Relaxed crystal structures

HgIn4P5 (I-4), relaxed in r2SCAN+rVV10:
{"group": "I-4", "cell": {"a": 9.284, "c": 5.87}, "sites": [["Hg", "2a", 0, 0, 0], ["In", "8g", 0.2006, 0.3991, -0.0019], ["P", "2c", 0, 0.5, 0.25], ["P", "8g", 0.1989, 0.9003, 0.2502]]}

Pt2HgIn3 (Pn-3m), relaxed in r2SCAN+rVV10:
{"group": "Pn-3m", "origin": 1, "cell": {"a": 6.378}, "sites": [["Hg", "2a", 0, 0, 0], ["Pt", "4b", 0.25, 0.25, 0.25], ["In", "6d", 0, 0.5, 0.5]]}

HgIn4S6 (C2/m), relaxed in r2SCAN+rVV10:
{"group": "C2/m", "cell": {"a": 6.652, "b": 11.634, "c": 6.637, "beta": 110.19}, "sites": [["Hg", "2c", 0, 0, 0.5], ["In", "4g", 0, 0.1647, 0], ["In", "4h", 0, 0.6665, 0.5], ["S", "4i", 0.2561, 0, 0.252], ["S", "8j", 0.2504, 0.3235, 0.2524]]}

Hg3In6P7Se2 (Imm2), relaxed in r2SCAN+rVV10:
{"group": "Imm2", "cell": {"a": 12.546, "b": 12.51, "c": 5.975}, "sites": [["Hg", "2a", 0, 0, -0.01], ["Hg", "4d", 0, 0.3509, 0.0276], ["In", "4c", 0.3337, 0, 0.0479], ["In", "8e", 0.3265, 0.3332, 0.0493], ["P", "2b", 0, 0.5, 0.3058], ["Se", "4d", 0, 0.1656, 0.2986], ["P", "4c", 0.1725, 0, 0.7906], ["P", "8e", 0.3336, 0.167, 0.2915]]}

Hg2ZnIn6P7S2 (Imm2), relaxed in r2SCAN+rVV10:
{"group": "Imm2", "cell": {"a": 12.335, "b": 12.4, "c": 5.821}, "sites": [["Zn", "2a", 0, 0, 0.0078], ["Hg", "4d", 0, 0.3484, -0.0133], ["In", "4c", 0.3278, 0, -0.0014], ["In", "8e", 0.3339, 0.3365, 0.0054], ["P", "2b", 0, 0.5, 0.2652], ["S", "4d", 0, 0.1577, 0.245], ["P", "4c", 0.1545, 0, 0.765], ["P", "8e", 0.3315, 0.1673, 0.2486]]}

Hg2In4P5Se (Cm), relaxed in r2SCAN+rVV10:
{"group": "Cm", "cell": {"a": 7.211, "b": 12.451, "c": 6.911, "beta": 89.83}, "sites": [["Hg", "2a", 0.3333, 0, -0.025], ["In", "4b", 0.3359, 0.3336, 0.018], ["Hg", "2a", 0.7093, 0, 0.5376], ["In", "4b", 0.6661, 0.3275, 0.518], ["Se", "2a", 0.3401, 0, 0.3879], ["P", "4b", 0.3399, 0.3326, 0.385], ["P", "2a", 0.6716, 0, 0.895], ["P", "4b", 0.6667, 0.3305, 0.8866]]}

Hg3In6P5S4 (I-4m2), relaxed in r2SCAN+rVV10:
{"group": "I-4m2", "cell": {"a": 4.185, "c": 53.409}, "sites": [["Hg", "2a", 0, 0, 0], ["S", "4f", 0, 0.5, 0.0285], ["Hg", "4e", 0, 0, 0.5548], ["S", "4f", 0, 0.5, 0.5859], ["In", "4e", 0, 0, 0.1129], ["P", "4f", 0, 0.5, 0.14], ["In", "4e", 0, 0, 0.6677], ["P", "4f", 0, 0.5, 0.695], ["In", "4e", 0, 0, 0.2226], ["P", "2c", 0, 0.5, 0.25]]}

Hg3In6P5S4 (I-4m2), relaxed in PBEsol:
{"group": "I-4m2", "cell": {"a": 4.178, "c": 53.18}, "sites": [["Hg", "2a", 0, 0, 0], ["S", "4f", 0, 0.5, 0.0282], ["Hg", "4e", 0, 0, 0.5547], ["S", "4f", 0, 0.5, 0.585], ["In", "4e", 0, 0, 0.1124], ["P", "4f", 0, 0.5, 0.1395], ["In", "4e", 0, 0, 0.6674], ["P", "4f", 0, 0.5, 0.6948], ["In", "4e", 0, 0, 0.2225], ["P", "2c", 0, 0.5, 0.25]]}

Hg2ZnIn6P5S4 (I-4m2), relaxed in r2SCAN+rVV10:
{"group": "I-4m2", "cell": {"a": 4.149, "c": 52.721}, "sites": [["Zn", "2a", 0, 0, 0], ["S", "4f", 0, 0.5, 0.0222], ["Hg", "4e", 0, 0, 0.5505], ["S", "4f", 0, 0.5, 0.5814], ["In", "4e", 0, 0, 0.1095], ["P", "4f", 0, 0.5, 0.1373], ["In", "4e", 0, 0, 0.6658], ["P", "4f", 0, 0.5, 0.6937], ["In", "4e", 0, 0, 0.2219], ["P", "2c", 0, 0.5, 0.25]]}

HgIn4As5 (I-4), relaxed in r2SCAN:
{"group": "I-4", "cell": {"a": 9.655, "c": 6.093}, "sites": [["Hg", "2a", 0, 0, 0], ["In", "8g", 0.2003, 0.3995, -0.0024], ["As", "2c", 0, 0.5, 0.25], ["As", "8g", 0.199, 0.8996, 0.2507]]}

HgIn4Br5 (P4/m), relaxed in r2SCAN+rVV10:
{"group": "P4/m", "cell": {"a": 8.628, "c": 3.907}, "sites": [["Hg", "1a", 0, 0, 0], ["In", "4j", 0.1976, 0.3522, 0], ["Br", "1d", 0.5, 0.5, 0.5], ["Br", "4k", 0.3233, 0.1067, 0.5]]}

MgHg2In6P5S4 (I-4m2), relaxed in r2SCAN+rVV10:
{"group": "I-4m2", "cell": {"a": 4.177, "c": 52.819}, "sites": [["Mg", "2a", 0, 0, 0], ["S", "4f", 0, 0.5, 0.0245], ["Hg", "4e", 0, 0, 0.5526], ["S", "4f", 0, 0.5, 0.583], ["In", "4e", 0, 0, 0.1108], ["P", "4f", 0, 0.5, 0.1384], ["In", "4e", 0, 0, 0.6666], ["P", "4f", 0, 0.5, 0.6943], ["In", "4e", 0, 0, 0.2222], ["P", "2c", 0, 0.5, 0.25]]}
